Relaxed structures from a DFT study of OH adsorbed on α-quartz SiO2(0001) with 9.7 geminal silanols per nm²

They can include metastable forms and reference structures, such as a clean host or a free molecule. Learned potentials proposed many of the starting structures, and made any amorphous part.

A slab (H29O85Si35, net moment 1 μB), relaxed in r2SCAN+rVV10 with the first 56 atoms held:
149
Lattice="12.8783 0 0 -6.4392 11.153 0 0 0 26" pbc="T T F"
O 4.898 0.035 5
H 0.004 0.703 5.009
O 0.299 1.628 5
H 8.283 2.296 5.009
O 8.578 3.221 5
H 3.683 3.89 5.009
O 3.978 4.815 5
H -0.916 5.483 5.009
O -0.621 6.408 5
H 7.363 7.076 5.009
O 7.658 8.001 5
H 2.764 8.669 5.009
O 3.058 9.595 5
H -1.836 10.263 5.009
H 6.634 0.006 5.192
H 2.035 1.599 5.192
H 10.314 3.192 5.192
H 5.714 4.786 5.192
H 1.115 6.379 5.192
H -3.485 7.972 5.192
H 4.794 9.565 5.192
O 7.541 0.274 5.441
O 2.942 1.867 5.441
O -1.658 3.46 5.441
O 6.621 5.053 5.441
O 2.022 6.647 5.441
O -2.578 8.24 5.441
O 5.701 9.833 5.441
Si 4.106 0.968 6.098
Si -0.493 2.562 6.098
Si 7.786 4.155 6.098
Si 3.187 5.748 6.098
Si -1.413 7.341 6.098
Si 6.866 8.935 6.098
Si 2.267 10.528 6.098
O 9.677 0.513 6.697
O 5.077 2.107 6.697
O 0.478 3.7 6.697
O 8.757 5.293 6.697
O 4.157 6.887 6.697
O -0.442 8.48 6.697
O -5.042 10.073 6.697
O -0.869 1.538 7.291
O 7.41 3.131 7.291
O 2.81 4.724 7.291
O -1.789 6.317 7.291
O 6.49 7.911 7.291
O 1.891 9.504 7.291
O -2.709 11.097 7.291
Si 10.744 0.739 7.89
Si 6.144 2.333 7.89
Si 1.545 3.926 7.89
Si -3.054 5.519 7.89
Si 5.224 7.113 7.89
Si 0.625 8.706 7.89
Si -3.974 10.299 7.89
O 6.625 0.914 8.484
O 2.015 2.507 8.488
O 10.295 4.1 8.489
O 5.689 5.687 8.475
O 1.097 7.29 8.496
O -3.491 8.883 8.485
O 4.791 10.472 8.475
O 10.061 1.568 9.093
O 5.465 3.162 9.097
O 0.868 4.767 9.097
O 9.142 6.363 9.092
O 4.551 7.945 9.098
O -0.058 9.538 9.093
O -4.655 11.134 9.094
Si 1.741 1.474 9.701
Si 10.014 3.062 9.694
Si 5.42 4.659 9.69
Si 0.837 6.258 9.712
Si -3.761 7.858 9.706
Si 4.51 9.444 9.689
Si -0.106 11.033 9.692
O 4.871 0.092 10.339
O 8.55 3.26 10.348
O 3.043 9.662 10.329
O 0.28 1.685 10.361
O 3.971 4.856 10.373
O -0.596 6.476 10.422
O 7.681 8.108 10.4
O 7.458 0.099 10.834
O 2.878 1.717 10.825
O -1.735 3.294 10.827
O 6.564 4.909 10.803
O 1.986 6.49 10.828
O -2.608 8.078 10.816
O 5.631 9.679 10.827
Si 4.163 0.996 11.478
Si -0.43 2.61 11.479
Si 7.854 4.206 11.458
Si 3.272 5.789 11.493
Si -1.335 7.401 11.526
Si 6.956 9.052 11.503
Si 2.34 10.577 11.46
O 9.831 0.537 11.962
O 5.244 2.07 12.013
O 0.633 3.71 11.988
O 8.944 5.282 11.959
O 4.349 6.871 12.008
O -4.927 10.194 12.033
O -0.305 8.507 12.089
O 3.717 0.124 12.753
O -0.875 1.772 12.79
O 7.399 3.39 12.774
O 2.814 4.941 12.794
O -1.803 6.537 12.813
O 6.509 8.173 12.794
O 1.942 9.708 12.762
Si 10.74 0.876 13.261
Si 6.173 2.463 13.28
Si 1.555 4.047 13.276
Si -3.039 5.605 13.269
Si 5.275 7.253 13.28
Si 0.687 8.855 13.322
Si -3.954 10.421 13.365
O -3.41 8.873 13.626
O 6.962 1.258 14.012
O 2.277 2.778 13.981
O -2.298 4.362 13.982
O 6.029 6.002 13.99
O 1.405 7.584 14.022
H -3.827 8.056 14.019
O 5.027 10.769 13.965
H -5.93 11.107 14.144
H 6.619 0.355 14.195
H 1.835 1.941 14.213
H 10.175 3.488 14.167
H 5.615 5.134 14.17
H 0.993 6.713 14.185
H 4.627 9.897 14.154
H 8.86 1.59 14.256
O 9.82 1.771 14.274
H 4.301 3.172 14.282
O 5.252 3.37 14.289
H -0.31 4.758 14.283
O 0.645 4.947 14.297
H 7.912 6.233 14.253
O 8.865 6.454 14.293
H 3.394 7.924 14.297
O 4.346 8.13 14.305
O 1.452 0.065 14.368
O -0.082 9.832 14.377
H -1.03 9.751 14.595
O -2.729 10.277 15.04
H -3.261 9.972 15.79

A slab (H29O85Si35, net moment 1 μB), relaxed in r2SCAN+rVV10 with the first 56 atoms held:
149
Lattice="12.8783 0 0 -6.4392 11.153 0 0 0 26" pbc="T T F"
O 4.898 0.035 5
H 0.004 0.703 5.009
O 0.299 1.628 5
H 8.283 2.296 5.009
O 8.578 3.221 5
H 3.683 3.89 5.009
O 3.978 4.815 5
H -0.916 5.483 5.009
O -0.621 6.408 5
H 7.363 7.076 5.009
O 7.658 8.001 5
H 2.764 8.669 5.009
O 3.058 9.595 5
H -1.836 10.263 5.009
H 6.634 0.006 5.192
H 2.035 1.599 5.192
H 10.314 3.192 5.192
H 5.714 4.786 5.192
H 1.115 6.379 5.192
H -3.485 7.972 5.192
H 4.794 9.565 5.192
O 7.541 0.274 5.441
O 2.942 1.867 5.441
O -1.658 3.46 5.441
O 6.621 5.053 5.441
O 2.022 6.647 5.441
O -2.578 8.24 5.441
O 5.701 9.833 5.441
Si 4.106 0.968 6.098
Si -0.493 2.562 6.098
Si 7.786 4.155 6.098
Si 3.187 5.748 6.098
Si -1.413 7.341 6.098
Si 6.866 8.935 6.098
Si 2.267 10.528 6.098
O 9.677 0.513 6.697
O 5.077 2.107 6.697
O 0.478 3.7 6.697
O 8.757 5.293 6.697
O 4.157 6.887 6.697
O -0.442 8.48 6.697
O -5.042 10.073 6.697
O -0.869 1.538 7.291
O 7.41 3.131 7.291
O 2.81 4.724 7.291
O -1.789 6.317 7.291
O 6.49 7.911 7.291
O 1.891 9.504 7.291
O -2.709 11.097 7.291
Si 10.744 0.739 7.89
Si 6.144 2.333 7.89
Si 1.545 3.926 7.89
Si -3.054 5.519 7.89
Si 5.224 7.113 7.89
Si 0.625 8.706 7.89
Si -3.974 10.299 7.89
O 6.591 0.91 8.499
O 2.02 2.506 8.481
O 10.298 4.1 8.489
O 5.706 5.696 8.483
O 1.097 7.282 8.472
O -3.5 8.88 8.487
O 4.778 10.47 8.478
O 10.073 1.574 9.099
O 5.467 3.172 9.093
O 0.871 4.76 9.098
O 9.146 6.352 9.095
O 4.543 7.947 9.095
O -0.052 9.538 9.1
O -4.653 11.136 9.094
Si 1.755 1.477 9.698
Si 10.037 3.068 9.706
Si 5.433 4.664 9.696
Si 0.83 6.258 9.691
Si -3.769 7.846 9.698
Si 4.508 9.443 9.695
Si -0.103 11.029 9.715
O 4.895 0.059 10.426
O 0.309 1.695 10.382
O 8.584 3.271 10.384
O 3.979 4.88 10.364
O -0.621 6.465 10.367
O 7.654 8.047 10.368
O 3.06 9.657 10.375
O 7.493 0.124 10.818
O 2.905 1.714 10.808
O -1.696 3.308 10.823
O 6.574 4.892 10.819
O 1.978 6.513 10.801
O -2.627 8.078 10.818
O 5.656 9.681 10.809
Si 4.172 1.019 11.515
Si -0.395 2.633 11.496
Si 7.868 4.209 11.489
Si 3.277 5.833 11.464
Si -1.326 7.4 11.482
Si 6.952 8.998 11.472
Si 2.355 10.602 11.482
O 9.861 0.546 11.988
O 5.248 2.109 12.015
O 0.668 3.732 12.006
O 8.936 5.305 11.998
O 4.353 6.923 11.967
O -0.251 8.49 11.988
O -4.843 10.089 11.962
O 3.676 0.234 12.842
O -0.846 1.791 12.799
O 7.413 3.381 12.801
O 2.824 5.013 12.779
O -1.766 6.553 12.787
O 6.506 8.18 12.794
O 1.906 9.772 12.795
Si 10.784 0.886 13.28
Si 6.162 2.485 13.3
Si 1.575 4.125 13.294
Si -3.013 5.649 13.28
Si 5.257 7.267 13.27
Si 0.657 8.865 13.278
Si -3.938 10.364 13.281
O -3.075 9.116 13.859
O 6.897 1.244 14.033
O 2.319 2.901 14.046
O -2.265 4.4 13.983
O 5.999 6.016 13.976
O 1.401 7.624 14.004
O 5.076 10.767 13.963
H -3.492 8.277 14.143
H 6.496 0.367 14.195
H 10.211 3.532 14.187
H 5.588 5.148 14.168
H 0.987 6.758 14.192
H -1.234 9.555 14.231
H 4.655 9.905 14.155
H -5.899 10.916 14.246
H 8.91 1.584 14.294
O 9.864 1.773 14.303
H 4.277 3.226 14.266
O 5.236 3.399 14.294
H -0.319 4.817 14.264
O 0.634 5.018 14.291
H 8 6.376 14.286
O 8.958 6.543 14.308
H 3.371 7.959 14.268
O 4.325 8.152 14.283
O -0.28 9.762 14.274
O -4.941 10.935 14.434
H 1.828 2.39 14.732
O 0.874 1.561 15.857
H 1.401 0.947 16.393

A slab (H29O85Si35, net moment 1 μB), relaxed in r2SCAN+rVV10 with the first 56 atoms held:
149
Lattice="12.8783 0 0 -6.4392 11.153 0 0 0 26" pbc="T T F"
O 4.898 0.035 5
H 0.004 0.703 5.009
O 0.299 1.628 5
H 8.283 2.296 5.009
O 8.578 3.221 5
H 3.683 3.89 5.009
O 3.978 4.815 5
H -0.916 5.483 5.009
O -0.621 6.408 5
H 7.363 7.076 5.009
O 7.658 8.001 5
H 2.764 8.669 5.009
O 3.058 9.595 5
H -1.836 10.263 5.009
H 6.634 0.006 5.192
H 2.035 1.599 5.192
H 10.314 3.192 5.192
H 5.714 4.786 5.192
H 1.115 6.379 5.192
H -3.485 7.972 5.192
H 4.794 9.565 5.192
O 7.541 0.274 5.441
O 2.942 1.867 5.441
O -1.658 3.46 5.441
O 6.621 5.053 5.441
O 2.022 6.647 5.441
O -2.578 8.24 5.441
O 5.701 9.833 5.441
Si 4.106 0.968 6.098
Si -0.493 2.562 6.098
Si 7.786 4.155 6.098
Si 3.187 5.748 6.098
Si -1.413 7.341 6.098
Si 6.866 8.935 6.098
Si 2.267 10.528 6.098
O 9.677 0.513 6.697
O 5.077 2.107 6.697
O 0.478 3.7 6.697
O 8.757 5.293 6.697
O 4.157 6.887 6.697
O -0.442 8.48 6.697
O -5.042 10.073 6.697
O -0.869 1.538 7.291
O 7.41 3.131 7.291
O 2.81 4.724 7.291
O -1.789 6.317 7.291
O 6.49 7.911 7.291
O 1.891 9.504 7.291
O -2.709 11.097 7.291
Si 10.744 0.739 7.89
Si 6.144 2.333 7.89
Si 1.545 3.926 7.89
Si -3.054 5.519 7.89
Si 5.224 7.113 7.89
Si 0.625 8.706 7.89
Si -3.974 10.299 7.89
O 6.63 0.916 8.48
O 2.022 2.507 8.481
O 10.294 4.095 8.48
O 5.698 5.695 8.493
O 1.106 7.297 8.507
O -3.503 8.879 8.488
O 4.771 10.462 8.461
O 10.065 1.564 9.097
O 5.461 3.164 9.096
O 0.867 4.764 9.093
O 9.145 6.349 9.095
O 4.54 7.942 9.095
O -0.061 9.555 9.091
O -4.644 11.139 9.098
Si 1.75 1.481 9.698
Si 10.001 3.062 9.689
Si 5.425 4.658 9.705
Si 0.828 6.253 9.71
Si -3.783 7.843 9.695
Si 4.495 9.442 9.679
Si -0.081 11.05 9.702
O 8.541 3.257 10.338
O 4.927 0.163 10.402
O 0.29 1.692 10.359
O 3.964 4.867 10.364
O -0.633 6.467 10.366
O 7.631 8.043 10.351
O 3.046 9.642 10.359
O 7.503 0.121 10.821
O 2.884 1.738 10.823
O -1.745 3.292 10.821
O 6.552 4.877 10.839
O -2.651 8.074 10.827
O 5.642 9.699 10.787
O 1.957 6.465 10.853
Si 6.935 9.008 11.444
Si 4.187 1.081 11.509
Si -0.432 2.625 11.465
Si 7.825 4.132 11.501
Si 3.26 5.772 11.502
Si -1.353 7.383 11.487
Si 2.352 10.577 11.484
O -4.855 10.089 11.93
O 9.877 0.498 11.994
O 0.616 3.746 11.961
O 8.903 5.218 12.025
O 4.328 6.859 12.031
O -0.293 8.479 12.013
O 5.191 2.199 12.106
O 3.709 0.184 12.773
O -0.848 1.788 12.786
O 7.377 3.249 12.756
O 2.825 4.898 12.797
O -1.803 6.521 12.775
O 6.469 8.22 12.773
O 1.9 9.724 12.78
Si -3.968 10.41 13.247
Si 10.783 0.884 13.281
Si 1.538 4.039 13.261
Si -3.051 5.626 13.288
Si 5.246 7.3 13.289
Si 0.656 8.82 13.281
Si 6.149 2.364 13.436
O 2.176 2.711 13.946
O -3.217 9.163 13.946
O 7.097 1.152 13.991
O -2.303 4.407 14.047
O 6.055 6.122 14.045
O 1.418 7.564 13.963
O 5.092 10.797 14.008
H 1.691 1.872 14.097
H -3.616 8.289 14.14
H 8.89 1.579 14.225
H 10.184 3.522 14.198
H 7.951 6.399 14.245
H 1.006 6.703 14.174
H 4.674 9.932 14.194
H -5.875 11.052 14.246
O 1.516 0.117 14.263
H 6.686 0.32 14.294
O 9.849 1.775 14.281
H 3.808 2.117 14.299
H -0.307 4.762 14.302
O 0.651 4.943 14.297
H 5.718 5.234 14.265
O 8.914 6.56 14.276
H 3.35 7.992 14.252
O 4.303 8.19 14.286
H -1.195 9.554 14.303
O -0.234 9.697 14.335
O 4.668 1.685 14.548
O 5.719 3.564 14.58
H 5.778 3.3 15.505

A slab (H29O85Si35, net moment 1 μB), relaxed in r2SCAN+rVV10 with the first 56 atoms held:
149
Lattice="12.8783 0 0 -6.4392 11.153 0 0 0 26" pbc="T T F"
O 4.898 0.035 5
H 0.004 0.703 5.009
O 0.299 1.628 5
H 8.283 2.296 5.009
O 8.578 3.221 5
H 3.683 3.89 5.009
O 3.978 4.815 5
H -0.916 5.483 5.009
O -0.621 6.408 5
H 7.363 7.076 5.009
O 7.658 8.001 5
H 2.764 8.669 5.009
O 3.058 9.595 5
H -1.836 10.263 5.009
H 6.634 0.006 5.192
H 2.035 1.599 5.192
H 10.314 3.192 5.192
H 5.714 4.786 5.192
H 1.115 6.379 5.192
H -3.485 7.972 5.192
H 4.794 9.565 5.192
O 7.541 0.274 5.441
O 2.942 1.867 5.441
O -1.658 3.46 5.441
O 6.621 5.053 5.441
O 2.022 6.647 5.441
O -2.578 8.24 5.441
O 5.701 9.833 5.441
Si 4.106 0.968 6.098
Si -0.493 2.562 6.098
Si 7.786 4.155 6.098
Si 3.187 5.748 6.098
Si -1.413 7.341 6.098
Si 6.866 8.935 6.098
Si 2.267 10.528 6.098
O 9.677 0.513 6.697
O 5.077 2.107 6.697
O 0.478 3.7 6.697
O 8.757 5.293 6.697
O 4.157 6.887 6.697
O -0.442 8.48 6.697
O -5.042 10.073 6.697
O -0.869 1.538 7.291
O 7.41 3.131 7.291
O 2.81 4.724 7.291
O -1.789 6.317 7.291
O 6.49 7.911 7.291
O 1.891 9.504 7.291
O -2.709 11.097 7.291
Si 10.744 0.739 7.89
Si 6.144 2.333 7.89
Si 1.545 3.926 7.89
Si -3.054 5.519 7.89
Si 5.224 7.113 7.89
Si 0.625 8.706 7.89
Si -3.974 10.299 7.89
O 6.61 0.916 8.497
O 2.016 2.503 8.481
O 10.305 4.103 8.488
O 5.698 5.696 8.489
O 1.108 7.289 8.484
O -3.493 8.876 8.47
O 4.78 10.475 8.492
O 10.062 1.575 9.091
O 5.462 3.177 9.094
O 0.877 4.765 9.1
O 9.134 6.349 9.089
O 4.544 7.948 9.096
O -0.063 9.539 9.089
O -4.653 11.127 9.097
Si 1.738 1.471 9.692
Si 10.025 3.067 9.697
Si 5.428 4.669 9.706
Si 0.833 6.261 9.7
Si -3.786 7.847 9.68
Si 4.494 9.442 9.702
Si -0.109 11.028 9.703
O 0.277 1.671 10.35
O 7.632 8.074 10.327
O 4.868 0.078 10.362
O 8.57 3.282 10.362
O 3.989 4.902 10.403
O -0.626 6.478 10.359
O 3.037 9.654 10.363
O 7.46 0.1 10.836
O 2.872 1.708 10.82
O -1.719 3.293 10.828
O 6.575 4.905 10.824
O 1.967 6.505 10.829
O -2.662 8.073 10.816
O 5.622 9.667 10.84
Si 4.165 1.013 11.48
Si -0.423 2.592 11.48
Si 7.87 4.211 11.484
Si 3.253 5.822 11.515
Si -1.347 7.413 11.466
Si 6.935 8.98 11.469
Si 2.325 10.569 11.493
O 9.812 0.531 11.998
O 5.244 2.101 11.982
O 0.653 3.674 11.995
O 8.939 5.298 12.005
O -0.313 8.542 11.96
O -4.888 10.074 11.999
O 4.314 6.922 12.059
O 3.714 0.186 12.792
O -0.869 1.728 12.771
O 7.415 3.357 12.779
O 2.794 4.964 12.8
O -1.766 6.569 12.779
O 6.529 8.092 12.757
O 1.886 9.707 12.787
Si 10.721 0.897 13.292
Si 6.168 2.45 13.264
Si 1.558 4.045 13.291
Si -3 5.655 13.28
Si 5.352 7.125 13.281
Si 0.609 8.835 13.264
Si -3.969 10.431 13.288
O 6.135 5.843 13.892
O 6.906 1.21 13.987
O 2.328 2.804 13.991
O -2.252 4.403 13.977
O 1.229 7.561 14.005
O -3.221 9.186 13.999
H 6.507 0.327 14.146
H 5.689 4.994 14.131
O 4.917 10.793 14.082
H 8.848 1.672 14.238
H 1.916 1.942 14.199
H 10.205 3.536 14.166
H 0.831 6.684 14.158
H -3.617 8.313 14.19
O 1.555 0.178 14.303
O 9.805 1.855 14.258
H 4.295 3.181 14.272
O 5.254 3.358 14.279
H -0.345 4.698 14.274
O 0.608 4.905 14.303
H 8.027 6.318 14.326
O 8.972 6.546 14.311
H -1.22 9.593 14.319
O -0.269 9.796 14.271
H -5.836 11.136 14.328
O 4.576 7.666 14.619
H 4.331 10.364 14.758
H 3.451 8.714 15.671
H 2.315 9.748 15.75
O 3.265 9.648 15.858

A slab (H29O85Si35, net moment 1 μB), relaxed in r2SCAN+rVV10 with the first 56 atoms held:
149
Lattice="12.8783 0 0 -6.4392 11.153 0 0 0 26" pbc="T T F"
O 4.898 0.035 5
H 0.004 0.703 5.009
O 0.299 1.628 5
H 8.283 2.296 5.009
O 8.578 3.221 5
H 3.683 3.89 5.009
O 3.978 4.815 5
H -0.916 5.483 5.009
O -0.621 6.408 5
H 7.363 7.076 5.009
O 7.658 8.001 5
H 2.764 8.669 5.009
O 3.058 9.595 5
H -1.836 10.263 5.009
H 6.634 0.006 5.192
H 2.035 1.599 5.192
H 10.314 3.192 5.192
H 5.714 4.786 5.192
H 1.115 6.379 5.192
H -3.485 7.972 5.192
H 4.794 9.565 5.192
O 7.541 0.274 5.441
O 2.942 1.867 5.441
O -1.658 3.46 5.441
O 6.621 5.053 5.441
O 2.022 6.647 5.441
O -2.578 8.24 5.441
O 5.701 9.833 5.441
Si 4.106 0.968 6.098
Si -0.493 2.562 6.098
Si 7.786 4.155 6.098
Si 3.187 5.748 6.098
Si -1.413 7.341 6.098
Si 6.866 8.935 6.098
Si 2.267 10.528 6.098
O 9.677 0.513 6.697
O 5.077 2.107 6.697
O 0.478 3.7 6.697
O 8.757 5.293 6.697
O 4.157 6.887 6.697
O -0.442 8.48 6.697
O -5.042 10.073 6.697
O -0.869 1.538 7.291
O 7.41 3.131 7.291
O 2.81 4.724 7.291
O -1.789 6.317 7.291
O 6.49 7.911 7.291
O 1.891 9.504 7.291
O -2.709 11.097 7.291
Si 10.744 0.739 7.89
Si 6.144 2.333 7.89
Si 1.545 3.926 7.89
Si -3.054 5.519 7.89
Si 5.224 7.113 7.89
Si 0.625 8.706 7.89
Si -3.974 10.299 7.89
O 6.641 0.91 8.457
O 2.004 2.505 8.495
O 10.303 4.111 8.511
O 5.69 5.688 8.48
O 1.097 7.285 8.479
O -3.508 8.879 8.485
O 4.786 10.478 8.493
O 10.061 1.578 9.089
O 5.469 3.159 9.099
O 0.864 4.76 9.095
O 9.135 6.364 9.091
O 4.561 7.954 9.101
O -0.068 9.534 9.086
O -4.652 11.131 9.099
Si 1.732 1.47 9.707
Si 10.026 3.064 9.713
Si 5.423 4.657 9.695
Si 0.825 6.255 9.692
Si -3.773 7.856 9.707
Si 4.519 9.448 9.709
Si -0.107 11.036 9.664
O 4.867 0.129 10.285
O 0.277 1.656 10.385
O 8.567 3.273 10.376
O 3.963 4.85 10.359
O -0.625 6.459 10.373
O 7.677 8.094 10.425
O 3.057 9.656 10.368
O 7.446 0.097 10.812
O 2.864 1.712 10.837
O 6.566 4.904 10.812
O 1.971 6.495 10.805
O -2.615 8.096 10.809
O 5.653 9.693 10.839
O -1.72 3.27 10.852
Si 4.193 1.032 11.442
Si -0.433 2.564 11.521
Si 7.861 4.219 11.482
Si 3.262 5.798 11.466
Si -1.326 7.407 11.48
Si 6.95 9.027 11.534
Si 2.317 10.587 11.463
O 9.786 0.571 11.954
O 5.256 2.131 11.952
O 0.64 3.644 12.049
O 8.938 5.308 11.985
O 4.35 6.88 11.957
O -0.252 8.496 11.984
O -4.89 10.124 12.098
O 3.818 0.137 12.726
O -0.898 1.7 12.813
O 7.399 3.398 12.795
O 2.798 4.981 12.777
O -1.782 6.583 12.792
O 6.463 8.183 12.826
O 1.902 9.755 12.787
Si 10.652 0.904 13.278
Si 6.144 2.488 13.262
Si 1.577 4.059 13.304
Si -3.028 5.673 13.276
Si 5.223 7.247 13.273
Si 0.657 8.847 13.28
Si -3.865 10.447 13.321
O 6.885 1.238 13.977
O 2.365 2.854 14.037
O -2.285 4.434 13.998
O 5.964 6.009 14
O 1.402 7.59 13.977
O -3.163 9.156 13.997
H 4.341 9.841 14.048
O 4.709 10.751 14.096
H 6.48 0.371 14.172
O 9.774 1.895 14.237
H 2.026 1.951 14.23
H 10.174 3.563 14.17
H 5.562 5.134 14.175
H 0.992 6.723 14.173
H 3.298 7.875 14.25
H -3.582 8.286 14.158
H 8.823 1.69 14.285
H 4.256 3.186 14.262
O 5.213 3.381 14.263
H -0.302 4.781 14.291
O 0.653 4.971 14.302
H 7.966 6.379 14.275
O 8.92 6.574 14.277
O 4.243 8.123 14.251
H -1.21 9.523 14.308
O -0.259 9.734 14.301
O 1.861 0.273 14.402
H -5.199 11.063 15.08
H 5.732 10.598 15.479
O 6.49 10.447 16.107
